Relaxed point defects in Al4PbO8 (C2/m)

Each is one defect in a periodic cell, named by the atoms that it adds and removes. Nearby atoms may have rearranged, and its site needn't be the most stable one. Unless it was free, the lattice is the bulk crystal's, which may come from another functional.

One interstitial Cu atom (Al20CuO40Pb5, net moment 1 μB), relaxed in r2SCAN with the lattice free:
66
Lattice="-5.0481 0.0291 8.1351 -5.9421 -7.4654 -0.055 5.9325 -7.4584 -0.0057" pbc="T T T"
Pb -5.815 -7.396 -0.045
Pb -0.057 -6.145 -0.003
Pb 0.118 -3.045 -0.007
Pb 2.345 -8.987 0.212
O -1.256 -13.394 0.757
O -1.455 -10.349 0.776
O -1.251 -4.502 0.797
O -1.471 -7.465 0.877
O -1.051 -1.483 0.916
O 0.916 -11.863 1.894
O -4.91 -7.426 1.894
O 0.951 -6.009 1.927
O 1.029 -2.998 1.927
O 0.937 -8.934 1.986
Al -1.885 -13.42 2.414
Al -1.911 -10.426 2.474
Al -1.885 -4.465 2.451
Al -1.808 -1.482 2.53
Al -1.939 -7.438 2.554
O -2.79 -2.952 2.645
O -2.805 -11.946 2.655
O 3.152 -7.47 2.658
O -2.83 -5.919 2.72
O -2.823 -8.945 2.754
Al 1.221 -10.409 3.037
Al -4.671 -8.951 2.968
Al -4.694 -5.921 2.974
Al 1.267 -4.496 3.008
Al 1.239 -7.474 3.054
O -0.604 -10.424 3.736
O -6.475 -8.951 3.655
O -6.516 -5.978 3.669
O -0.578 -4.46 3.693
O -0.599 -7.447 3.767
O -4.497 -10.458 4.317
O -4.503 -7.458 4.349
O 1.45 -8.937 4.442
O 1.455 -5.963 4.402
O -4.5 -4.464 4.386
Al -6.343 -10.473 5.002
Al -6.33 -7.453 5.027
Al -0.377 -8.94 5.134
Al -0.387 -5.975 5.129
Al -6.321 -4.465 5.111
O -2.24 -11.919 5.355
O -2.259 -8.94 5.449
O -8.207 -7.437 5.358
O -2.25 -5.979 5.397
O -2.284 -3.003 5.377
Al -3.195 -10.45 5.525
Al -3.168 -13.394 5.593
Al -3.21 -7.442 5.565
Al -3.173 -4.498 5.624
Al -3.139 -1.486 5.633
O -6.069 -11.928 6.121
O -6.156 -8.998 6.056
O -0.07 -7.457 6.241
O -6.055 -5.99 6.163
O -6.007 -2.973 6.227
O -3.842 -10.417 7.139
O -3.781 -13.288 7.248
O -3.869 -7.481 7.178
O -3.776 -4.566 7.287
O -3.66 -1.469 7.327
Cu -6.528 -8.811 7.816
Pb -5.15 -11.713 8.075
